Relaxed point defects in CaNbO3 (Pnma)

Each is one defect in a periodic cell, named by the atoms that it adds and removes. Nearby atoms may have rearranged, and its site needn't be the most stable one. Unless it was free, the lattice is the bulk crystal's, which may come from another functional.

One interstitial O atom (Ca16Nb16O49, net moment 0.1 μB), relaxed in r2SCAN with the lattice free:
81
Lattice="0.0287 0 -11.04 -5.6171 -7.8833 -5.5051 0.0575 15.7666 -22.08" pbc="T T T"
O -4.406 7.681 -34.778
O -5.229 5.915 -32.757
O -3.898 8.288 -31.978
Nb -2.741 7.911 -30.335
Ca -0.179 13.798 -30.25
O -2.88 9.861 -29.825
O -4.394 4.271 -29.205
O -4.394 7.559 -29.205
O -1.572 12.2 -28.7
Ca -3.038 5.915 -27.612
Nb 0.062 11.839 -27.577
Ca -2.515 9.944 -27.427
O -5.459 5.915 -27.094
O -3.894 3.623 -26.486
O -3.894 8.206 -26.486
O -1.074 11.443 -25.924
O -2.689 5.915 -25.204
Ca 0.038 13.798 -24.89
Ca -5.295 2.008 -24.807
Nb -2.75 7.917 -24.847
O -2.771 9.901 -24.543
O -4.441 0.182 -23.698
O -4.435 4.149 -23.738
O -1.662 7.628 -23.17
O -1.602 12.187 -23.204
O -0.07 9.858 -22.501
Ca -2.561 9.94 -22.175
Nb -5.566 0.036 -22.087
Ca -2.92 5.915 -22.121
Nb 0.009 7.885 -22.058
Nb 0.037 11.831 -22.069
O -5.339 -1.968 -21.783
O -3.935 0.356 -20.927
O -3.927 3.542 -20.938
O -1.111 8.222 -20.407
O -1.143 11.501 -20.439
O -2.719 5.915 -19.764
Nb -2.778 0.017 -19.291
Ca -5.369 1.961 -19.336
Nb -2.769 3.919 -19.295
Ca -0.25 5.915 -19.194
O -2.908 1.969 -18.785
O -4.476 -3.595 -18.193
O -4.476 -0.342 -18.193
O -1.61 4.328 -17.677
O -1.61 7.501 -17.677
O -0.239 9.888 -16.939
Ca -3.127 -1.968 -16.712
Ca -2.543 1.885 -16.387
O -3.928 -4.102 -15.453
O -3.928 0.165 -15.453
O -1.103 0.386 -14.884
O -1.085 3.734 -14.897
O -1.085 8.096 -14.897
Ca -0.213 5.915 -13.869
Ca -5.324 -5.945 -13.767
Nb -2.791 -3.699 -13.814
Nb -2.791 -0.237 -13.814
Nb -2.779 3.913 -13.807
O -2.8 1.928 -13.503
O -3.692 -1.968 -13.217
O -4.47 -4.119 -12.658
O -1.631 -0.357 -12.164
O -1.69 4.202 -12.13
O -0.099 1.971 -11.461
Ca -2.59 1.89 -11.135
Nb -5.595 -3.973 -11.047
Ca -2.958 -1.968 -11.007
Nb 0.009 -0.002 -11.029
Nb -0.02 3.944 -11.018
O -0.005 5.915 -10.612
O -3.964 -4.293 -9.887
O -1.171 0.328 -9.399
O -1.139 3.608 -9.367
O -2.685 -1.968 -8.656
Ca -5.397 -5.898 -8.295
Nb -2.807 -3.954 -8.251
O -1.63 -0.371 -6.62
O -0.268 1.942 -5.899
Nb 0.004 -0.009 -5.497
O -2.061 -1.968 -3.701
